Relaxed structures from a DFT study of Ru substituting for Al at the (101)[010] symmetric tilt grain boundary in θ-CuAl2

They can include metastable forms and reference structures, such as a clean host or a free molecule. Learned potentials proposed many of the starting structures, and made any amorphous part.

A periodic cell (Al63Cu32Ru), relaxed in r2SCAN:
96
Lattice="12.0028 0 0 0 12.0028 0 0 0 9.5995" pbc="T T T"
Al 1.986 1.03 0
Al 5.092 2.03 0.002
Ru 0.761 3.744 0.012
Al 3.948 5.024 0
Al 2.024 6.952 0.001
Al 11.041 8.088 -0.001
Al 9.958 11.048 -0.001
Cu 3.077 2.964 1.196
Cu 8.992 2.991 1.205
Cu 6.008 6.002 1.199
Cu 11.971 6.067 1.194
Cu 3.002 9.007 1.198
Cu 8.991 8.999 1.199
Cu 6.005 11.989 1.196
Cu 11.994 11.992 1.204
Al 1.949 4.944 2.216
Al 0.996 2.092 2.348
Al 11.101 3.989 2.348
Al 9.944 0.94 2.397
Al 3.971 0.951 2.4
Al 6.966 2.044 2.404
Al 5.057 3.96 2.403
Al 8.05 5.045 2.396
Al 3.898 6.897 2.394
Al 9.96 6.966 2.404
Al 6.952 8.046 2.406
Al 0.96 8.053 2.406
Al 5.049 9.956 2.401
Al 11.05 9.967 2.404
Al 8.044 11.04 2.396
Al 2.044 11.051 2.396
Cu 0.017 0.046 3.594
Cu 6.008 0.003 3.597
Cu 3.026 3.011 3.601
Cu 9.049 3.021 3.594
Cu 0.016 6.017 3.602
Cu 5.993 6.004 3.597
Cu 3.006 8.992 3.595
Cu 9.01 9.004 3.598
Al 2.074 0.973 4.796
Al 8.061 0.969 4.794
Al 5.069 2.053 4.796
Al 11.095 2.092 4.794
Al 1.036 4.031 4.804
Al 6.981 3.965 4.797
Al 3.955 5.053 4.796
Al 9.98 5.074 4.799
Al 2.056 6.952 4.798
Al 8.037 6.965 4.803
Al 5.056 8.051 4.799
Al 11.062 8.06 4.798
Al 0.965 9.982 4.796
Al 6.966 9.962 4.795
Al 3.964 11.037 4.798
Al 9.972 11.061 4.795
Cu 0.02 0.045 5.997
Cu 6.01 0.001 5.994
Cu 3.023 3.011 5.999
Cu 9.047 3.021 5.998
Cu 0.017 6.018 6.002
Cu 5.992 6.002 5.999
Cu 3.005 8.991 5.999
Cu 9.01 9.005 5.997
Al 3.969 0.947 7.193
Al 9.948 0.947 7.193
Al 6.967 2.045 7.185
Al 0.987 2.096 7.247
Al 5.055 3.961 7.194
Al 8.047 5.045 7.201
Al 3.9 6.899 7.204
Al 9.957 6.966 7.196
Al 6.956 8.041 7.194
Al 0.963 8.052 7.197
Al 5.051 9.952 7.191
Al 11.053 9.965 7.188
Al 2.044 11.05 7.196
Al 8.048 11.045 7.195
Al 11.098 3.99 7.251
Al 1.946 4.941 7.391
Cu 3.074 2.961 8.403
Cu 8.99 2.993 8.386
Cu 6.004 6.001 8.399
Cu 11.968 6.069 8.406
Cu 3.005 9.007 8.399
Cu 8.995 9.002 8.396
Cu 6.005 11.991 8.394
Cu 11.994 11.992 8.386
Al 8.049 0.955 9.598
Al 11.025 2.023 9.597
Al 6.969 3.958 9.597
Al 10.028 4.989 9.595
Al 8.064 6.939 9.592
Al 5.045 8.04 9.596
Al 0.959 9.973 9.595
Al 6.954 9.953 9.595
Al 3.94 11.071 9.596

A periodic cell (Al111Cu56Ru), relaxed in r2SCAN with the first 28 atoms held:
168
Lattice="9.0021 -3.8423 0 6.0014 7.6847 0 0 0 26.5595" pbc="T T T"
Cu 6.043 -1.487 0
Al 4.078 0.1 0
Al 10.079 0.101 0
Al 1.006 0.968 0
Al 7.007 0.969 0
Cu 3.042 2.355 0
Cu 9.043 2.356 0
Al 7.079 3.943 0
Al 13.08 3.943 0
Al 4.006 4.811 0
Al 10.007 4.811 0
Cu 6.042 6.198 0
Al 8.067 -1.391 1.569
Al 5.066 2.451 1.569
Al 11.068 2.452 1.569
Al 8.067 6.294 1.569
Cu 8.968 -3.787 1.955
Cu 5.968 0.055 1.955
Cu 11.969 0.055 1.955
Cu 8.968 3.897 1.955
Cu 8.968 -3.787 24.604
Cu 5.968 0.055 24.604
Cu 11.969 0.055 24.604
Cu 8.968 3.897 24.604
Al 8.067 -1.391 24.991
Al 5.066 2.451 24.991
Al 11.068 2.452 24.991
Al 8.067 6.294 24.991
Al 2.098 1.591 2.37
Al 8.102 1.588 2.365
Al 5.098 5.432 2.364
Al 11.101 5.432 2.362
Al 3.966 0.082 3.5
Al 9.966 0.083 3.506
Al 6.967 3.923 3.496
Al 12.967 3.927 3.502
Cu 8.997 -2.248 3.809
Cu 6.002 1.59 3.807
Cu 11.999 1.592 3.811
Cu 9.001 5.431 3.807
Al 6.96 -0.753 4.176
Al 3.956 3.083 4.175
Al 9.953 3.085 4.175
Al 6.954 6.93 4.171
Al 2.04 1.59 5.354
Al 8.052 1.588 5.373
Al 5.045 5.436 5.353
Al 11.049 5.437 5.361
Cu 2.998 -0.763 5.688
Cu 9.005 -0.751 5.704
Cu 6.011 3.086 5.689
Cu 11.996 3.09 5.692
Al 8.042 -3.089 6.032
Al 5.056 0.737 6.023
Al 11.038 0.754 6.044
Al 8.058 4.58 6.036
Al 6.966 -0.752 7.243
Al 3.96 3.094 7.199
Al 9.958 3.084 7.249
Al 6.956 6.941 7.209
Cu 3.013 0.749 7.548
Cu 9 0.741 7.601
Cu 6.011 4.591 7.558
Cu 12.004 4.588 7.569
Al 3.96 -1.607 7.902
Al 9.97 -1.595 7.918
Al 6.966 2.244 7.906
Al 12.971 2.252 7.884
Al 8.067 -3.09 9.087
Al 5.068 0.734 9.056
Al 11.06 0.763 9.106
Al 8.04 4.581 9.118
Cu 3.01 2.267 9.415
Cu 6.013 6.096 9.432
Cu 6.025 -1.609 9.454
Cu 9.004 2.221 9.489
Al 2.019 -0.078 9.725
Al 5.048 3.756 9.735
Al 11.016 3.761 9.773
Al 8.147 -0.185 9.85
Al 3.883 -1.601 10.899
Al 6.893 2.198 10.893
Al 12.916 2.271 10.886
Al 10.114 -1.624 11.195
Cu 6.042 -0.1 11.313
Cu 9.012 3.764 11.339
Cu 3.074 3.854 11.271
Cu 6.015 7.607 11.3
Al 3.921 1.244 11.526
Al 6.98 -2.468 11.688
Al 6.916 5.244 11.697
Al 9.896 1.318 11.775
Cu 8.963 -2.389 13.285
Al 5.086 -1.106 13.282
Al 1.921 -0.088 13.295
Al 7.895 -0.13 13.294
Cu 5.847 1.435 13.283
Cu 11.922 1.448 13.284
Ru 2.657 2.313 13.284
Al 7.844 2.938 13.281
Al 13.99 2.853 13.282
Al 4.875 3.74 13.278
Al 10.897 3.693 13.3
Cu 8.952 5.331 13.284
Al 9.893 1.31 14.794
Al 6.972 -2.478 14.882
Al 6.917 5.242 14.874
Al 3.92 1.241 15.04
Cu 9.006 3.763 15.229
Cu 6.041 -0.098 15.256
Cu 3.077 3.853 15.294
Cu 6.012 7.606 15.269
Al 10.11 -1.621 15.373
Al 3.881 -1.599 15.662
Al 6.894 2.201 15.669
Al 12.914 2.273 15.677
Al 8.148 -0.185 16.711
Al 2.018 -0.079 16.835
Al 5.049 3.758 16.829
Al 11.015 3.763 16.786
Cu 6.023 -1.609 17.111
Cu 9.004 2.219 17.075
Cu 3.01 2.267 17.148
Cu 6.011 6.096 17.135
Al 8.034 4.578 17.448
Al 8.062 -3.091 17.479
Al 5.062 0.734 17.509
Al 11.057 0.761 17.459
Al 9.971 -1.595 18.647
Al 3.96 -1.606 18.664
Al 6.968 2.246 18.66
Al 12.972 2.251 18.683
Cu 3.009 0.746 19.011
Cu 8.997 0.74 18.963
Cu 6.009 4.591 19.006
Cu 12.002 4.588 18.994
Al 6.967 -0.755 19.322
Al 9.957 3.083 19.313
Al 3.959 3.094 19.365
Al 6.956 6.94 19.353
Al 8.039 -3.091 20.53
Al 5.046 0.741 20.539
Al 11.036 0.754 20.519
Al 8.054 4.582 20.525
Cu 2.997 -0.761 20.876
Cu 9.004 -0.75 20.86
Cu 6.01 3.087 20.875
Cu 11.994 3.092 20.871
Al 2.038 1.591 21.204
Al 8.05 1.591 21.188
Al 5.04 5.433 21.208
Al 11.046 5.435 21.201
Al 6.965 -0.752 22.389
Al 3.959 3.086 22.386
Al 9.96 3.087 22.391
Al 6.956 6.931 22.391
Cu 11.998 1.59 22.75
Cu 8.997 -2.248 22.752
Cu 6.002 1.59 22.753
Cu 8.999 5.431 22.753
Al 3.965 0.082 23.065
Al 9.963 0.085 23.061
Al 6.964 3.924 23.068
Al 12.966 3.924 23.063
Al 2.096 1.589 24.194
Al 8.102 1.587 24.196
Al 5.096 5.432 24.198
Al 11.103 5.428 24.199

A periodic cell (Al111Cu56Ru), relaxed in r2SCAN with the first 28 atoms held:
168
Lattice="9.0021 -3.8423 0 6.0014 7.6847 0 0 0 26.5595" pbc="T T T"
Cu 6.043 -1.487 0
Al 4.078 0.1 0
Al 10.079 0.101 0
Al 1.006 0.968 0
Al 7.007 0.969 0
Cu 3.042 2.355 0
Cu 9.043 2.356 0
Al 7.079 3.943 0
Al 13.08 3.943 0
Al 4.006 4.811 0
Al 10.007 4.811 0
Cu 6.042 6.198 0
Al 8.067 -1.391 1.569
Al 5.066 2.451 1.569
Al 11.068 2.452 1.569
Al 8.067 6.294 1.569
Cu 8.968 -3.787 1.955
Cu 5.968 0.055 1.955
Cu 11.969 0.055 1.955
Cu 8.968 3.897 1.955
Cu 8.968 -3.787 24.604
Cu 5.968 0.055 24.604
Cu 11.969 0.055 24.604
Cu 8.968 3.897 24.604
Al 8.067 -1.391 24.991
Al 5.066 2.451 24.991
Al 11.068 2.452 24.991
Al 8.067 6.294 24.991
Al 2.094 1.592 2.368
Al 8.1 1.591 2.371
Al 5.098 5.435 2.371
Al 11.104 5.433 2.374
Al 3.963 0.092 3.503
Al 9.971 0.089 3.509
Al 6.968 3.931 3.507
Al 12.974 3.927 3.516
Cu 9.001 -2.244 3.819
Cu 5.998 1.597 3.815
Cu 12.001 1.599 3.817
Cu 9.006 5.44 3.819
Al 6.961 -0.747 4.176
Al 3.957 3.097 4.182
Al 9.966 3.095 4.181
Al 6.96 6.936 4.172
Al 2.048 1.604 5.368
Al 8.049 1.599 5.366
Al 5.049 5.449 5.372
Al 11.058 5.441 5.372
Cu 3.003 -0.741 5.705
Cu 9.007 -0.743 5.71
Cu 6.004 3.1 5.704
Cu 12.009 3.088 5.723
Al 8.049 -3.082 6.048
Al 11.057 0.745 6.044
Al 5.057 0.758 6.049
Al 8.044 4.601 6.048
Al 3.958 3.094 7.243
Al 9.962 3.101 7.236
Al 6.951 6.951 7.236
Al 6.972 -0.732 7.251
Cu 3.005 0.761 7.581
Cu 9.028 0.765 7.582
Cu 5.976 4.613 7.583
Cu 12.019 4.596 7.595
Al 3.986 -1.576 7.902
Al 10.001 -1.548 7.926
Al 6.957 2.26 7.903
Al 12.888 2.21 7.964
Al 8.076 -3.071 9.108
Al 5.061 0.757 9.114
Al 8.035 4.64 9.062
Al 10.925 0.776 9.376
Cu 8.96 2.304 9.422
Cu 6.041 -1.587 9.469
Cu 3.042 2.242 9.477
Cu 5.981 6.102 9.468
Al 2.028 -0.085 9.754
Al 8.074 -0.042 9.818
Al 5.065 3.742 9.786
Al 11.02 3.755 9.789
Al 3.885 -1.599 10.914
Al 9.956 -1.57 10.936
Al 12.883 2.22 10.942
Al 6.953 2.197 10.968
Cu 8.969 3.812 11.249
Cu 5.964 -0.093 11.315
Cu 6.055 7.627 11.323
Cu 3.133 3.717 11.378
Al 6.892 -2.553 11.709
Al 6.941 5.191 11.713
Ru 9.6 1.067 11.836
Al 3.875 1.343 11.792
Al 10.866 3.562 12.874
Al 7.888 -0.192 13.154
Al 8.121 2.747 13.239
Cu 8.947 -2.459 13.296
Al 5.034 -1.07 13.282
Al 10.785 -0.771 13.27
Cu 5.95 1.439 13.301
Cu 12.015 1.457 13.269
Al 14.078 2.761 13.276
Al 4.921 3.671 13.344
Cu 8.981 5.252 13.285
Al 1.942 -0.156 13.363
Al 3.9 1.316 14.832
Al 10.011 1.431 14.771
Al 6.937 5.15 14.848
Al 6.994 -2.466 14.872
Cu 6.061 -0.104 15.227
Cu 3.026 3.728 15.236
Cu 9.035 3.753 15.236
Cu 6.025 7.552 15.259
Al 9.939 -1.675 15.613
Al 3.911 -1.633 15.637
Al 6.919 2.218 15.595
Al 12.901 2.206 15.633
Al 8.063 -0.153 16.767
Al 2.049 -0.132 16.774
Al 5.05 3.707 16.76
Al 11.041 3.725 16.789
Cu 6.015 -1.631 17.093
Cu 3.017 2.202 17.087
Cu 9.016 2.19 17.051
Cu 6.006 6.045 17.104
Al 5.056 0.713 17.436
Al 11.057 0.705 17.442
Al 8.053 4.548 17.449
Al 8.057 -3.13 17.468
Al 3.966 -1.629 18.645
Al 9.971 -1.627 18.643
Al 6.972 2.214 18.638
Al 12.961 2.217 18.652
Cu 3.01 0.72 18.973
Cu 9.012 0.719 18.957
Cu 6.005 4.557 18.969
Cu 12.011 4.565 18.982
Al 6.962 -0.772 19.317
Al 3.962 3.059 19.316
Al 9.957 3.065 19.306
Al 6.958 6.907 19.323
Al 8.048 -3.115 20.519
Al 5.052 0.727 20.508
Al 11.048 0.728 20.512
Al 8.052 4.56 20.513
Cu 3.001 -0.776 20.851
Cu 9.006 -0.769 20.852
Cu 6.002 3.069 20.854
Cu 12 3.067 20.857
Al 2.047 1.574 21.183
Al 8.047 1.575 21.176
Al 5.05 5.417 21.187
Al 11.051 5.417 21.188
Al 6.96 -0.763 22.38
Al 3.961 3.076 22.385
Al 9.957 3.074 22.381
Al 6.96 6.917 22.382
Cu 9.002 -2.26 22.743
Cu 6 1.58 22.743
Cu 12.001 1.58 22.743
Cu 9.003 5.423 22.744
Al 3.964 0.074 23.05
Al 9.965 0.076 23.051
Al 6.964 3.917 23.053
Al 12.966 3.916 23.056
Al 2.102 1.582 24.194
Al 8.102 1.583 24.192
Al 5.102 5.426 24.192
Al 11.104 5.424 24.193

A periodic cell (Al111Cu56Ru), relaxed in r2SCAN with the first 28 atoms held:
168
Lattice="9.0021 -3.8423 0 6.0014 7.6847 0 0 0 26.5595" pbc="T T T"
Cu 6.043 -1.487 0
Al 4.078 0.1 0
Al 10.079 0.101 0
Al 1.006 0.968 0
Al 7.007 0.969 0
Cu 3.042 2.355 0
Cu 9.043 2.356 0
Al 7.079 3.943 0
Al 13.08 3.943 0
Al 4.006 4.811 0
Al 10.007 4.811 0
Cu 6.042 6.198 0
Al 8.067 -1.391 1.569
Al 5.066 2.451 1.569
Al 11.068 2.452 1.569
Al 8.067 6.294 1.569
Cu 8.968 -3.787 1.955
Cu 5.968 0.055 1.955
Cu 11.969 0.055 1.955
Cu 8.968 3.897 1.955
Cu 8.968 -3.787 24.604
Cu 5.968 0.055 24.604
Cu 11.969 0.055 24.604
Cu 8.968 3.897 24.604
Al 8.067 -1.391 24.991
Al 5.066 2.451 24.991
Al 11.068 2.452 24.991
Al 8.067 6.294 24.991
Al 2.098 1.591 2.372
Al 8.106 1.585 2.367
Al 5.102 5.434 2.364
Al 11.107 5.433 2.37
Al 3.974 0.088 3.503
Al 9.972 0.086 3.522
Al 6.97 3.93 3.491
Al 12.978 3.926 3.514
Cu 9.01 -2.252 3.835
Cu 6.009 1.594 3.816
Cu 12.008 1.598 3.815
Cu 9.009 5.439 3.811
Al 6.971 -0.752 4.184
Al 3.966 3.097 4.176
Al 9.969 3.092 4.178
Al 6.97 6.934 4.177
Al 2.065 1.598 5.382
Al 8.06 1.59 5.362
Al 5.058 5.444 5.359
Al 11.063 5.435 5.373
Cu 9.022 -0.766 5.736
Cu 3.016 -0.75 5.701
Cu 6.015 3.099 5.692
Cu 12.017 3.089 5.717
Al 5.064 0.746 6.035
Al 11.057 0.753 6.049
Al 8.063 4.598 6.035
Al 8.078 -3.107 6.07
Al 6.964 -0.735 7.247
Al 3.976 3.098 7.227
Al 9.966 3.102 7.238
Al 7.006 6.94 7.276
Cu 3.028 0.751 7.581
Cu 9.016 0.763 7.57
Cu 6.024 4.606 7.561
Cu 12.048 4.588 7.595
Al 3.965 -1.6 7.905
Al 6.979 2.249 7.903
Al 12.967 2.225 7.93
Al 10.008 -1.587 7.998
Al 5.062 0.755 9.088
Al 8.063 4.584 9.103
Al 8.105 -3.087 9.161
Al 11.008 0.701 9.183
Cu 3.093 2.288 9.442
Cu 5.982 -1.59 9.452
Cu 9.008 2.251 9.452
Cu 6.034 6.074 9.46
Al 8.066 -0.11 9.79
Al 1.937 0.095 9.832
Al 5.094 3.76 9.753
Al 11.044 3.762 9.759
Al 3.82 -1.555 10.869
Ru 9.782 -1.512 10.857
Al 6.932 2.223 10.896
Al 12.911 2.237 10.906
Cu 5.988 -0.056 11.296
Cu 9.092 3.741 11.327
Cu 3.139 3.783 11.319
Cu 5.997 7.527 11.377
Al 7.16 -2.292 11.617
Al 9.909 1.232 11.69
Al 3.88 1.347 11.691
Al 6.923 5.162 11.711
Al 10.924 -1.039 13.143
Al 5.082 -1.107 13.238
Al 1.899 -0.166 13.237
Cu 8.931 -2.444 13.334
Al 7.956 -0.156 13.324
Cu 5.96 1.427 13.261
Cu 11.932 1.443 13.273
Al 8.026 2.794 13.265
Al 13.942 2.828 13.304
Al 4.9 3.686 13.302
Cu 8.969 5.274 13.258
Al 10.921 3.68 13.389
Al 3.883 1.314 14.794
Al 9.914 1.325 14.849
Al 6.905 5.163 14.837
Al 6.92 -2.503 14.862
Cu 5.994 -0.093 15.229
Cu 2.989 3.703 15.18
Cu 9.001 3.736 15.238
Cu 6.019 7.569 15.246
Al 3.885 -1.63 15.604
Al 9.892 -1.627 15.601
Al 6.883 2.213 15.624
Al 12.859 2.187 15.64
Al 2.016 -0.133 16.779
Al 8.018 -0.128 16.779
Al 5.007 3.712 16.757
Al 11.01 3.721 16.772
Cu 5.983 -1.627 17.08
Cu 2.978 2.205 17.065
Cu 8.979 2.205 17.095
Cu 5.973 6.046 17.088
Al 5.023 0.723 17.443
Al 11.021 0.702 17.431
Al 8.027 4.557 17.448
Al 8.03 -3.125 17.452
Al 3.94 -1.626 18.642
Al 9.945 -1.623 18.64
Al 6.946 2.213 18.649
Al 12.932 2.208 18.639
Cu 2.985 0.721 18.964
Cu 8.99 0.718 18.978
Cu 5.987 4.559 18.968
Cu 11.986 4.564 18.966
Al 6.941 -0.777 19.315
Al 3.94 3.061 19.299
Al 9.941 3.062 19.316
Al 6.937 6.905 19.318
Al 8.032 -3.115 20.511
Al 5.032 0.726 20.504
Al 11.038 0.721 20.512
Al 8.034 4.567 20.511
Cu 2.982 -0.771 20.854
Cu 8.987 -0.775 20.856
Cu 5.985 3.069 20.853
Cu 11.988 3.069 20.85
Al 2.033 1.577 21.18
Al 8.033 1.574 21.183
Al 5.032 5.415 21.182
Al 11.034 5.419 21.179
Al 6.947 -0.771 22.383
Al 3.947 3.073 22.38
Al 9.949 3.075 22.38
Al 6.948 6.916 22.382
Cu 8.993 -2.262 22.744
Cu 5.99 1.577 22.738
Cu 11.99 1.579 22.741
Cu 8.993 5.423 22.742
Al 6.957 3.914 23.05
Al 12.96 3.912 23.05
Al 3.957 0.075 23.052
Al 9.959 0.072 23.054
Al 2.095 1.586 24.193
Al 8.093 1.585 24.189
Al 5.095 5.426 24.189
Al 11.1 5.426 24.19

A periodic cell (Al111Cu56Ru), relaxed in r2SCAN with the first 28 atoms held:
168
Lattice="9.0021 -3.8423 0 6.0014 7.6847 0 0 0 26.5595" pbc="T T T"
Cu 6.043 -1.487 0
Al 4.078 0.1 0
Al 10.079 0.101 0
Al 1.006 0.968 0
Al 7.007 0.969 0
Cu 3.042 2.355 0
Cu 9.043 2.356 0
Al 7.079 3.943 0
Al 13.08 3.943 0
Al 4.006 4.811 0
Al 10.007 4.811 0
Cu 6.042 6.198 0
Al 8.067 -1.391 1.569
Al 5.066 2.451 1.569
Al 11.068 2.452 1.569
Al 8.067 6.294 1.569
Cu 8.968 -3.787 1.955
Cu 5.968 0.055 1.955
Cu 11.969 0.055 1.955
Cu 8.968 3.897 1.955
Cu 8.968 -3.787 24.604
Cu 5.968 0.055 24.604
Cu 11.969 0.055 24.604
Cu 8.968 3.897 24.604
Al 8.067 -1.391 24.991
Al 5.066 2.451 24.991
Al 11.068 2.452 24.991
Al 8.067 6.294 24.991
Al 2.103 1.589 2.359
Al 8.094 1.596 2.366
Al 5.105 5.431 2.364
Al 11.097 5.438 2.369
Al 3.968 0.09 3.517
Al 9.969 0.089 3.487
Al 6.967 3.927 3.51
Al 12.97 3.933 3.494
Cu 9.006 -2.248 3.805
Cu 5.995 1.592 3.826
Cu 12.008 1.594 3.809
Cu 8.998 5.448 3.814
Al 6.958 -0.754 4.179
Al 3.963 3.09 4.183
Al 9.964 3.099 4.169
Al 6.962 6.937 4.18
Al 2.048 1.604 5.373
Al 8.055 1.595 5.352
Al 5.06 5.428 5.374
Al 11.049 5.445 5.368
Cu 3.003 -0.731 5.714
Cu 9.014 -0.745 5.677
Cu 6.01 3.078 5.719
Cu 12.031 3.089 5.686
Al 8.044 -3.058 6.031
Al 11.086 0.736 6.02
Al 8.038 4.613 6.035
Al 5.116 0.7 6.09
Al 9.985 3.132 7.186
Al 3.98 3.08 7.269
Al 6.944 6.956 7.255
Al 7.086 -0.73 7.404
Cu 9.09 0.817 7.5
Cu 3.004 0.755 7.6
Cu 6.005 4.586 7.6
Cu 12.025 4.592 7.553
Al 3.966 -1.607 7.906
Al 9.941 -1.545 7.929
Al 7.024 2.217 7.915
Al 12.943 2.238 7.924
Al 8.046 -3.042 9.116
Al 5.12 0.709 9.116
Al 8.058 4.577 9.12
Al 10.997 0.674 9.165
Cu 9.091 2.28 9.394
Cu 5.954 -1.651 9.479
Cu 3.077 2.209 9.483
Cu 5.999 6.074 9.474
Ru 8.258 -0.282 9.773
Al 2.054 -0.107 9.799
Al 5.169 3.644 9.836
Al 11.066 3.733 9.76
Al 7.101 1.975 10.83
Al 3.895 -1.64 10.938
Al 9.93 -1.622 10.923
Al 12.925 2.189 10.911
Cu 6.011 -0.137 11.334
Cu 3.102 3.723 11.339
Cu 9.06 3.733 11.327
Cu 6.071 7.577 11.343
Al 7.081 -2.371 11.636
Al 9.842 1.264 11.644
Al 3.957 1.322 11.725
Al 6.933 5.193 11.729
Al 7.936 -0.14 13.157
Cu 11.937 1.446 13.244
Al 7.921 2.875 13.249
Cu 8.983 -2.404 13.314
Al 5.074 -1.098 13.288
Al 11.024 -1.027 13.284
Al 1.93 -0.153 13.29
Cu 5.95 1.416 13.298
Al 13.955 2.879 13.276
Al 4.929 3.695 13.305
Al 10.921 3.69 13.311
Cu 8.972 5.279 13.281
Al 9.91 1.334 14.815
Al 6.92 5.19 14.845
Al 6.94 -2.5 14.863
Al 3.932 1.335 14.854
Cu 9.018 3.726 15.225
Cu 3.033 3.755 15.234
Cu 6.027 7.583 15.248
Cu 6.028 -0.103 15.252
Al 3.896 -1.64 15.641
Al 6.899 2.208 15.64
Al 9.908 -1.628 15.654
Al 12.905 2.212 15.652
Al 2.038 -0.119 16.788
Al 8.035 -0.13 16.788
Al 5.039 3.719 16.78
Al 11.033 3.718 16.778
Cu 5.997 -1.633 17.1
Cu 3.006 2.215 17.094
Cu 9.004 2.207 17.087
Cu 6.005 6.059 17.099
Al 11.044 0.721 17.448
Al 8.043 4.553 17.449
Al 8.04 -3.127 17.47
Al 5.041 0.717 17.466
Al 9.959 -1.622 18.648
Al 6.962 2.22 18.648
Al 3.951 -1.629 18.654
Al 12.957 2.218 18.659
Cu 2.997 0.722 18.982
Cu 9.001 0.723 18.977
Cu 6.004 4.566 18.977
Cu 11.996 4.563 18.984
Al 6.95 -0.776 19.324
Al 3.956 3.066 19.317
Al 9.95 3.068 19.318
Al 6.948 6.912 19.326
Al 8.038 -3.116 20.522
Al 5.041 0.726 20.516
Al 11.045 0.726 20.516
Al 8.044 4.569 20.517
Cu 2.991 -0.772 20.861
Cu 8.997 -0.771 20.859
Cu 5.996 3.07 20.857
Cu 11.993 3.069 20.864
Al 2.041 1.578 21.191
Al 8.041 1.577 21.185
Al 5.04 5.417 21.188
Al 11.038 5.417 21.191
Al 6.953 -0.767 22.383
Al 3.956 3.075 22.385
Al 9.954 3.076 22.385
Al 6.953 6.919 22.384
Cu 8.996 -2.261 22.745
Cu 5.997 1.58 22.743
Cu 11.996 1.578 22.746
Cu 8.994 5.424 22.747
Al 3.961 0.076 23.054
Al 9.962 0.072 23.058
Al 6.961 3.915 23.053
Al 12.961 3.913 23.061
Al 2.098 1.583 24.194
Al 8.098 1.583 24.193
Al 5.1 5.424 24.192
Al 11.099 5.428 24.191
